Relaxed surfaces of NbMoITe3 (C2/m)

Miller indices refer to the conventional cell with roughly a = 14.7 Å, b = 3.6 Å, c = 13.0 Å, beta = 105.0°. A slab's termination, or an adsorbate's site, needn't be the most stable one. Unless it was free, the lattice is the bulk crystal's, which may come from another functional.

A (100) slab (4 I, 4 Mo, 4 Nb and 12 Te atoms), relaxed in r2SCAN+rVV10:
24
Lattice="3.5631 0 0 0 12.8697 0 0 0 26.1971" pbc="T T F"
Te 0 11.127 7.363
Te 0 4.604 7.472
I 1.782 7.803 7.865
Te 1.782 1.439 8.004
Mo 1.782 5.291 9.387
Nb 1.782 11.771 9.406
Nb 0 9.382 9.521
Mo 0 2.988 9.585
Te 0 6.857 10.948
I 0 0.474 11.061
Te 1.782 3.667 11.506
Te 1.782 10.025 11.559
Te 1.782 12.669 14.638
Te 1.782 6.157 14.691
I 0 9.351 15.137
Te 0 2.968 15.249
Mo 0 6.836 16.612
Nb 0 0.443 16.676
Mo 1.782 4.533 16.81
Nb 1.782 10.923 16.791
Te 1.782 8.385 18.193
I 1.782 2.022 18.332
Te 0 5.221 18.725
Te 0 11.567 18.834

A (401) slab (8 I, 8 Mo, 8 Nb and 24 Te atoms), relaxed in r2SCAN+rVV10 with the first 26 atoms held:
48
Lattice="3.5631 0 0 -1.7815 28.2047 0 0 0 30.5681" pbc="T T F"
Te 1.782 19.995 11.941
I 0 7.694 12.033
Te 1.782 4.507 12.43
Nb 0 11.92 12.488
Nb 1.782 9.634 13.222
Te 0 17.047 13.279
I 1.782 13.859 13.677
Te 0 1.559 13.769
Te 0 26.542 13.989
Mo 0 5.643 14.121
Mo 1.782 3.471 14.889
Te 0 10.776 15.02
Te 1.782 7.555 15.24
I 1.782 23.459 15.332
Te 0 20.272 15.73
Nb 1.782 27.685 15.788
Nb 0 25.399 16.522
Te 0 4.607 16.579
I 1.782 1.42 16.977
Te 1.782 17.324 17.069
Te 0 14.103 17.289
Mo 1.782 21.408 17.42
Mo 0 19.236 18.188
Te 1.782 26.542 18.32
Te 0 23.32 18.54
I 1.782 11.02 18.632
Te 1.782 23.393 7.443
I 0 20.17 8.717
Te 1.782 16.948 9.141
Nb 0 24.372 9.327
Nb 1.782 22.101 9.942
I 1.782 26.443 10.106
Te 0 14.005 10.469
Te 1.782 10.765 10.686
Mo 0 18.093 10.824
Mo 1.782 15.91 11.592
Te 0 23.207 11.784
Te 0 7.884 18.794
Nb 1.782 15.23 19.103
Nb 0 12.94 19.82
Te 1.782 20.38 19.872
I 0 17.18 20.297
Te 1.782 4.705 20.369
Mo 1.782 8.889 20.576
Mo 0 6.654 21.12
Te 1.782 14.073 21.633
Te 0 10.738 21.778
Te 1.782 7.544 22.938
